Relaxed structures: P-3m1 SnS2(0001) on R-3m RbLaO2(0001)

2 cells of SnS2(0001) on 2 of RbLaO2(0001), with [11-20] along [11-20]; the film is strained by +1.6% and +1.6% in the plane and −1.1% along its normal. The learned potential PET-MAD placed the film on the substrate, for up to three pairs of terminations. DFT then relaxed up to 6 Å on each side of the interface, with the rest of the substrate held and the rest of the film rigid, and the same atoms of each slab alone.

The interface (6 La, 12 O, 6 Rb, 16 S and 8 Sn atoms), relaxed in r2SCAN+rVV10:
48
Lattice="-1.8612 3.2237 0 -5.5835 -3.2237 0 0 0 56" pbc="T T F"
Rb -3.918 -0.114 6.875
O -1.978 -1.141 8.644
O -5.531 -1.044 8.836
La -1.863 1.077 9.769
La -3.742 -2.157 10.003
O -3.683 0.024 11.144
O -1.928 3.184 11.062
Rb -5.583 -1.075 13.116
Rb -1.861 -1.075 13.116
O -3.722 -2.149 15.169
O -1.861 1.075 15.169
La -3.722 0 16.361
La 0 0 16.361
O -5.583 -1.075 17.552
O -1.861 -1.075 17.552
Rb -3.722 -2.149 19.606
Rb -1.861 1.075 19.606
O -3.766 -0.021 21.569
O -5.519 -3.181 21.665
La -1.851 -1.063 22.72
La -5.588 -1.071 22.968
O -1.93 1.041 23.859
O -3.605 -2.075 24.027
Rb -3.548 0.113 25.892
S -5.438 -0.961 28.713
S -1.728 -0.971 28.711
Sn -3.581 -2.038 30.184
Sn -1.712 1.188 30.189
S -5.431 -3.107 31.621
S -3.576 0.115 31.615
S -5.44 -0.96 34.597
S -1.718 -0.96 34.597
Sn -3.58 -2.033 36.042
Sn -1.719 1.191 36.042
S -5.442 -3.108 37.484
S -3.581 0.116 37.484
S -5.44 -0.96 40.46
S -1.718 -0.96 40.46
Sn -3.58 -2.033 41.905
Sn -1.719 1.191 41.905
S -5.442 -3.108 43.347
S -3.581 0.116 43.347
S -5.443 -0.961 46.32
S -1.721 -0.961 46.32
Sn -3.582 -2.034 47.764
Sn -1.721 1.189 47.764
S -5.444 -3.11 49.207
S -3.583 0.114 49.207

The strained slab of P-3m1 SnS2(0001) alone (16 S and 8 Sn atoms), relaxed in r2SCAN+rVV10:
24
Lattice="-1.8612 3.2237 0 -5.5835 -3.2237 0 0 0 33.6" pbc="T T F"
S -5.435 -0.946 6.565
S -1.712 -0.946 6.567
Sn -3.573 -2.02 8.009
Sn -1.711 1.203 8.009
S -5.435 -3.095 9.453
S -3.575 0.128 9.452
S -5.435 -0.948 12.424
S -1.713 -0.949 12.424
Sn -3.576 -2.021 13.869
Sn -1.715 1.202 13.869
S -5.438 -3.097 15.312
S -3.577 0.127 15.312
S -5.435 -0.948 18.288
S -1.713 -0.949 18.288
Sn -3.576 -2.021 19.733
Sn -1.715 1.202 19.733
S -5.438 -3.097 21.175
S -3.577 0.127 21.175
S -5.439 -0.95 24.148
S -1.716 -0.95 24.148
Sn -3.577 -2.023 25.592
Sn -1.716 1.2 25.592
S -5.44 -3.099 27.035
S -3.579 0.125 27.035
